Relaxed structures: R-3m HgIn(10-14) on P63mc GaN(10-10)

3 cells of HgIn(10-14) on 4 of GaN(10-10), with [20-2-1] along [1-21-3]; the film is strained by +2.3% and −3.3% in the plane and +1.1% along its normal. The learned potential PET-MAD placed the film on the substrate, for up to three pairs of terminations. DFT then relaxed up to 6 Å on each side of the interface, with the rest of the substrate held and the rest of the film rigid, and the same atoms of each slab alone.

The interface (56 Ga, 18 Hg, 18 In and 56 N atoms), relaxed in r2SCAN+rVV10:
148
Lattice="3.1824 5.1828 0 -9.5471 5.1828 0 0 0 44.8" pbc="T T F"
N -3.182 3.224 6.665
N 0 3.224 6.665
N -6.364 8.407 6.665
N -3.182 8.407 6.665
Ga -6.366 5.015 6.929
Ga -3.184 5.015 6.929
Ga -0.001 5.015 6.929
Ga -6.366 10.198 6.929
Ga -4.772 2.605 7.47
Ga -1.59 2.605 7.47
Ga 1.593 2.605 7.47
N -7.957 5.841 7.543
N -4.774 5.841 7.543
N -1.592 5.841 7.543
N 1.591 5.841 7.543
Ga -4.772 7.788 7.47
N -4.773 3.223 9.39
N -1.59 3.223 9.39
N 1.592 3.223 9.39
Ga -7.957 5.163 9.444
Ga -4.774 5.163 9.444
Ga -1.592 5.163 9.444
Ga 1.59 5.163 9.444
N -4.773 8.406 9.39
N -0.002 0.646 10.307
Ga -3.181 2.606 10.297
Ga 0.001 2.606 10.297
N -6.367 5.829 10.307
N -3.184 5.829 10.307
N -0.002 5.829 10.307
Ga -6.364 7.788 10.297
Ga -3.181 7.788 10.297
Ga 0 0 12.146
N -3.182 3.23 12.146
N 0 3.23 12.146
Ga -6.365 5.183 12.146
Ga -3.182 5.183 12.146
Ga 0 5.183 12.146
N -6.365 8.413 12.146
N -3.182 8.413 12.146
Ga -4.774 2.591 13.065
Ga -1.591 2.591 13.065
Ga 1.591 2.591 13.065
N -7.956 5.822 13.065
N -4.774 5.822 13.065
N -1.591 5.822 13.065
N 1.591 5.822 13.065
Ga -4.774 7.774 13.065
N -4.774 3.23 14.902
N -1.591 3.23 14.902
N 1.591 3.23 14.902
Ga -7.956 5.183 14.902
Ga -4.774 5.183 14.902
Ga -1.591 5.183 14.902
Ga 1.591 5.183 14.902
N -4.774 8.413 14.902
N 0 0.639 15.821
Ga -3.182 2.591 15.821
Ga 0 2.591 15.821
N -6.365 5.822 15.821
N -3.182 5.822 15.821
N 0 5.822 15.821
Ga -6.365 7.774 15.821
Ga -3.182 7.774 15.821
Ga 0 0 17.658
N -3.182 3.23 17.658
N 0 3.23 17.658
Ga -6.365 5.183 17.658
Ga -3.182 5.183 17.658
Ga 0 5.183 17.658
N -6.365 8.413 17.658
N -3.182 8.413 17.658
Ga -4.774 2.591 18.577
Ga -1.591 2.591 18.577
Ga 1.591 2.591 18.577
N -7.956 5.822 18.577
N -4.774 5.822 18.577
N -1.591 5.822 18.577
N 1.591 5.822 18.577
Ga -4.774 7.774 18.577
N -4.783 3.232 20.421
N -1.595 3.234 20.413
N 1.592 3.232 20.408
Ga -7.958 5.188 20.418
Ga -4.782 5.184 20.409
Ga -1.588 5.186 20.408
Ga 1.603 5.183 20.41
N -4.774 8.419 20.414
N 0.003 0.642 21.343
Ga -3.185 2.579 21.314
Ga 0.001 2.588 21.315
N -6.367 5.825 21.337
N -3.19 5.824 21.299
N 0.015 5.82 21.305
Ga -6.368 7.778 21.32
Ga -3.193 7.77 21.331
N -0.005 3.236 23.148
Ga -3.17 5.172 23.133
N -6.364 8.448 23.149
Ga 0.011 0.039 23.209
N -3.203 3.221 23.167
Ga -6.366 5.203 23.186
Ga 0.003 5.196 23.154
N -3.204 8.433 23.203
N -4.747 5.824 24.04
N -1.593 5.807 23.967
Ga -1.607 7.689 24.024
Ga -1.597 2.577 24.065
Ga 1.592 2.634 24.095
N 1.585 5.843 24.113
N -7.939 5.88 24.101
Ga -4.802 7.757 24.068
In 1.403 4.673 26.05
Hg -1.596 4.29 26.071
In -4.501 5.208 26.151
In -7.667 5.398 26.253
Hg -5.78 8.004 26.568
Hg -1.664 7.525 26.682
Hg -0.243 1.241 27.895
In -0.367 5.589 28.505
Hg -2.402 3.183 28.658
In -4.055 6.732 28.75
Hg -6.123 4.301 28.754
In -7.521 8.118 28.886
In -0.451 2.567 30.831
Hg -1.916 6.807 30.844
In -3.773 4.375 30.898
Hg 1.266 5.15 30.858
Hg -5.336 8.544 30.883
In -6.98 5.934 31.004
Hg -1.769 4.023 33.186
Hg -4.951 5.751 33.186
In -0.177 6.614 33.186
Hg -8.133 7.478 33.186
In -3.36 8.342 33.186
In -6.542 10.069 33.186
In 0.236 3.911 35.435
In -2.947 5.639 35.435
In -6.129 7.366 35.435
Hg -1.382 1.263 35.548
Hg -4.564 2.991 35.548
Hg -7.747 4.718 35.548
In 1.016 1.74 37.664
In -2.166 3.467 37.664
In -5.349 5.195 37.664
Hg 2.595 4.335 38.055
Hg -0.587 6.063 38.055
Hg -3.77 7.791 38.055

The strained slab of R-3m HgIn(10-14) alone (18 Hg and 18 In atoms), relaxed in r2SCAN+rVV10:
36
Lattice="3.1824 5.1828 0 -9.5471 5.1828 0 0 0 25.6" pbc="T T F"
Hg -0.498 2.623 6.8
Hg -7.166 6.339 6.998
Hg -3.091 4.554 7.054
In 1.077 5.191 7.099
In -1.403 7.113 7.122
In -5.665 8.982 7.116
Hg -5.226 5.261 9.174
In -3.633 7.864 9.175
Hg 0.415 0.817 9.486
Hg -2.541 2.459 9.508
In 2.017 3.385 9.648
In -0.989 5.056 9.616
Hg -1.95 7.178 11.575
Hg -5.075 8.882 11.579
In -3.56 4.587 11.664
In -6.682 6.27 11.668
In -0.576 2.454 11.829
Hg 1.013 5.074 11.838
Hg -1.71 4.104 14.014
Hg -4.893 5.831 14.014
In -0.119 6.695 14.014
Hg -8.075 7.559 14.014
In -3.301 8.423 14.014
In -6.484 10.15 14.014
In 0.294 3.992 16.263
In -2.888 5.72 16.263
In -6.071 7.447 16.263
Hg -1.324 1.344 16.376
Hg -4.506 3.071 16.376
Hg -7.689 4.799 16.376
In 1.074 1.821 18.492
In -2.108 3.548 18.492
In -5.29 5.276 18.492
Hg 2.654 4.416 18.883
Hg -0.529 6.144 18.883
Hg -3.711 7.871 18.883
